Relaxed structures: Ima2 Ba2In2O5(100) on P4/nmm CaHBr(001)

2 cells of Ba2In2O5(100) on 5 of CaHBr(001), with [011] along [120]; the film is strained by +1.9% and −0.6% in the plane and −0.3% along its normal. The learned potential PET-MAD placed the film on the substrate, for up to three pairs of terminations. DFT then relaxed up to 6 Å on each side of the interface, with the rest of the substrate held and the rest of the film rigid, and the same atoms of each slab alone.

The interface (24 Ba, 30 Br, 30 Ca, 30 H, 24 In and 60 O atoms), relaxed in r2SCAN+rVV10:
198
Lattice="3.8405 7.681 0 -7.681 3.8405 0 0 0 61.44" pbc="T T F"
Br -5.762 3.845 6.618
Br -1.922 3.845 6.618
Br 1.919 3.845 6.618
Br -1.922 7.685 6.618
Br 1.919 7.685 6.618
Ca -3.842 1.923 7.975
Ca -0.001 1.923 7.975
Ca -3.842 5.763 7.975
Ca -0.001 5.763 7.975
Ca -3.842 9.604 7.975
H -0.001 0.002 9.262
H -1.927 1.922 9.261
H -3.841 3.843 9.262
H -0.001 3.843 9.262
H -5.767 5.762 9.261
H -1.927 5.762 9.261
H 1.914 5.762 9.261
H -3.841 7.683 9.262
H -0.001 7.683 9.262
H -1.927 9.603 9.261
Ca -5.767 3.843 10.556
Ca -1.926 3.843 10.556
Ca 1.914 3.843 10.556
Ca -1.926 7.683 10.556
Ca 1.914 7.683 10.556
Br -3.841 1.92 11.856
Br 0 1.92 11.856
Br -3.84 5.761 11.856
Br 0 5.761 11.856
Br -3.841 9.601 11.856
Br -5.761 3.84 14.527
Br -1.92 3.841 14.527
Br 1.92 3.841 14.527
Br -1.92 7.681 14.527
Br 1.92 7.681 14.527
Ca -3.841 1.92 15.839
Ca 0 1.92 15.839
Ca -3.84 5.761 15.839
Ca 0 5.761 15.839
Ca -3.841 9.601 15.839
H 0 0 17.131
H -1.92 1.92 17.131
H -3.841 3.84 17.131
H 0 3.84 17.131
H -5.761 5.761 17.131
H -1.92 5.761 17.131
H 1.92 5.761 17.131
H -3.841 7.681 17.131
H 0 7.681 17.131
H -1.92 9.601 17.131
Ca -5.761 3.84 18.424
Ca -1.92 3.841 18.424
Ca 1.92 3.841 18.424
Ca -1.92 7.681 18.424
Ca 1.92 7.681 18.424
Br -3.841 1.92 19.736
Br 0 1.92 19.736
Br -3.84 5.761 19.736
Br 0 5.761 19.736
Br -3.841 9.601 19.736
Br -5.761 3.84 22.407
Br -1.92 3.841 22.407
Br 1.92 3.841 22.407
Br -1.92 7.681 22.407
Br 1.92 7.681 22.407
Ca 0.021 1.886 23.671
Ca -3.846 5.748 23.742
Ca -0.013 5.792 23.663
Ca -3.797 9.594 23.735
Ca -3.875 1.939 23.75
H -0.001 3.837 24.881
H 1.928 5.763 24.92
H -1.9 1.91 24.954
H -3.844 3.821 25.043
H -5.776 5.725 25.016
H -1.907 5.796 24.985
H -3.82 7.689 25.028
H -0.014 7.712 25.012
H -3.818 11.5 25.046
H -1.925 9.606 25.191
Ca -1.845 3.849 26.137
Ca 1.854 3.842 26.124
Ca 1.934 7.658 26.166
Ca -1.876 7.67 26.473
Ca -5.878 3.841 26.645
Br -3.873 5.733 27.38
Br 0.053 5.709 27.48
Br -0.022 2.074 27.621
Br -3.468 1.897 27.655
Br -4.177 9.542 27.692
O -5.762 3.823 28.944
O -1.934 7.671 28.901
In -1.744 9.607 29.434
In -2.739 5.942 29.747
O -1.301 4.719 30.336
O -4.021 6.263 31.27
O 2.25 7.879 31.434
O -1.395 9.546 31.421
Ba -6.34 4.765 31.48
Ba -2.428 2.851 31.633
Ba -0.25 6.962 31.597
Ba -4.388 8.862 31.76
O -4.436 4.003 33.386
O -1.542 4.918 33.43
O 1.333 5.834 33.385
In -3.48 5.913 33.449
In 2.339 7.84 33.537
O -3.431 10.663 33.483
O -0.557 2.115 33.561
O -5.42 6.906 33.626
O -2.546 7.828 33.627
In -1.5 9.722 33.599
In 0.356 3.987 33.715
O 0.392 8.743 33.78
Ba -2.553 3.108 35.351
Ba -6.346 4.874 35.351
Ba -0.585 6.794 35.351
Ba -4.474 8.869 35.351
O 0.41 4.34 35.811
O -3.244 5.649 35.81
O 2.517 7.569 35.81
O -1.51 10.1 35.811
O -1.498 2.525 37.7
In 0.316 3.576 37.701
O -5.843 5.973 37.701
In -3.757 6.214 37.702
O -0.083 7.893 37.701
In 2.003 8.134 37.702
O -3.418 8.285 37.7
In -1.604 9.337 37.701
O 0.408 4.342 39.589
O -3.241 5.646 39.591
O 2.52 7.566 39.591
O -1.513 10.103 39.589
Ba -2.557 3.108 40.049
Ba -4.478 8.868 40.049
Ba -6.344 4.873 40.051
Ba -0.584 6.793 40.051
O -0.609 2.101 41.726
O -5.392 6.852 41.73
O -2.529 7.861 41.726
O 0.368 8.772 41.73
In 0.38 4.002 41.858
In -3.459 5.922 41.859
In 2.301 7.843 41.859
In -1.54 9.762 41.858
O -4.449 4.02 41.992
O -1.552 4.932 41.988
O 1.312 5.94 41.992
O -3.472 10.692 41.988
Ba -2.506 2.954 43.668
Ba -6.394 5.029 43.667
Ba -0.633 6.949 43.667
Ba -4.426 8.714 43.668
O 0.596 3.728 44.127
O -3.43 6.26 44.128
O 2.331 8.18 44.128
O -1.324 9.489 44.127
O -2.003 4.052 46.018
In 0.083 4.294 46.018
O -5.339 4.445 46.017
In -3.524 5.496 46.017
O 0.422 6.365 46.017
In 2.237 7.416 46.017
O -3.923 9.813 46.018
In -1.837 10.054 46.018
O 0.599 3.726 47.908
O -3.433 6.262 47.906
O 2.328 8.182 47.906
O -1.321 9.486 47.908
Ba -2.504 2.953 48.368
Ba -6.398 5.028 48.366
Ba -0.637 6.948 48.366
Ba -4.424 8.713 48.368
O -1.526 4.937 49.978
O -3.446 10.698 49.978
O -4.44 3.99 50.058
In 0.374 4.009 50.089
O 1.321 5.91 50.058
In -1.546 9.769 50.089
In -3.478 5.948 50.249
In 2.283 7.868 50.249
O -0.621 2.151 50.287
O -5.428 6.893 50.338
O -2.542 7.912 50.287
O 0.333 8.813 50.338
Ba -2.552 3.224 51.972
Ba -4.472 8.984 51.972
Ba -6.422 4.859 52.12
Ba -0.661 6.779 52.12
O -3.186 5.682 52.294
O 2.575 7.602 52.294
O 0.188 4.288 52.574
O -1.732 10.049 52.574
In 0.555 3.52 54.355
In -1.365 9.281 54.355
O -6.411 5.654 54.784
O -0.65 7.574 54.784

The strained slab of Ima2 Ba2In2O5(100) alone (24 Ba, 24 In and 60 O atoms), relaxed in r2SCAN+rVV10:
108
Lattice="3.8405 7.681 0 -7.681 3.8405 0 0 0 40.32" pbc="T T F"
O -2.256 7.847 7.433
O -4.316 3.79 7.507
In -1.361 9.653 7.538
In -2.949 5.679 7.776
O -1.248 4.812 8.303
O -4.024 6.226 9.402
O 2.232 7.954 9.498
O -1.551 9.695 9.569
Ba -2.415 2.886 9.731
Ba -0.399 6.904 9.723
Ba -6.241 4.761 9.764
Ba -4.224 8.835 9.777
O -1.514 4.921 11.491
O 1.356 5.818 11.457
O -4.402 4.002 11.562
In -3.456 5.91 11.605
In 2.332 7.822 11.594
O -3.425 10.668 11.627
O -0.52 2.111 11.672
O -2.505 7.811 11.735
In -1.484 9.72 11.739
In 0.396 3.984 11.825
O -5.399 6.854 11.765
O 0.403 8.748 11.884
Ba -2.536 3.104 13.47
Ba -6.329 4.87 13.47
Ba -0.568 6.79 13.47
Ba -4.456 8.865 13.47
O 0.428 4.336 13.93
O -3.227 5.644 13.929
O 2.534 7.565 13.929
O -1.493 10.096 13.93
O -1.481 2.52 15.819
In 0.334 3.572 15.82
O -5.826 5.968 15.82
In -3.74 6.21 15.82
O -0.065 7.889 15.82
In 2.021 8.13 15.82
O -3.401 8.281 15.819
In -1.587 9.332 15.82
O 0.425 4.338 17.708
O -3.224 5.642 17.71
O 2.537 7.562 17.71
O -1.496 10.098 17.708
Ba -2.54 3.104 18.168
Ba -6.327 4.869 18.17
Ba -0.566 6.789 18.17
Ba -4.46 8.864 18.168
O -0.591 2.096 19.845
O -5.375 6.848 19.849
O -2.512 7.857 19.845
O 0.386 8.768 19.849
In 0.397 3.997 19.977
In -3.442 5.918 19.978
In 2.319 7.838 19.978
In -1.523 9.758 19.977
O -4.432 4.016 20.111
O -1.535 4.928 20.107
O 1.329 5.936 20.111
O -3.455 10.688 20.107
Ba -2.489 2.95 21.787
Ba -6.377 5.024 21.786
Ba -0.616 6.945 21.786
Ba -4.409 8.71 21.787
O 0.613 3.724 22.246
O -3.413 6.256 22.247
O 2.348 8.176 22.247
O -1.307 9.485 22.246
O -1.986 4.048 24.137
In 0.1 4.29 24.137
O -5.322 4.441 24.136
In -3.507 5.492 24.136
O 0.439 6.361 24.136
In 2.254 7.412 24.136
O -3.906 9.809 24.137
In -1.82 10.05 24.137
O 0.617 3.722 26.027
O -3.416 6.258 26.025
O 2.345 8.178 26.025
O -1.304 9.482 26.027
Ba -2.487 2.948 26.487
Ba -6.381 5.024 26.485
Ba -0.62 6.944 26.485
Ba -4.407 8.709 26.487
O -1.508 4.933 28.097
O -3.429 10.694 28.097
O -4.423 3.986 28.177
In 0.391 4.005 28.207
O 1.338 5.906 28.177
In -1.529 9.765 28.207
O -0.604 2.147 28.406
In -3.46 5.944 28.367
O -2.524 7.908 28.406
In 2.3 7.864 28.367
O -5.411 6.889 28.457
O 0.35 8.809 28.457
Ba -2.534 3.219 30.091
Ba -4.455 8.98 30.091
Ba -6.405 4.854 30.239
Ba -0.644 6.775 30.239
O -3.169 5.678 30.412
O 2.592 7.598 30.412
O 0.205 4.284 30.693
O -1.715 10.044 30.693
In 0.572 3.516 32.474
In -1.348 9.277 32.474
O -6.394 5.65 32.903
O -0.633 7.57 32.903
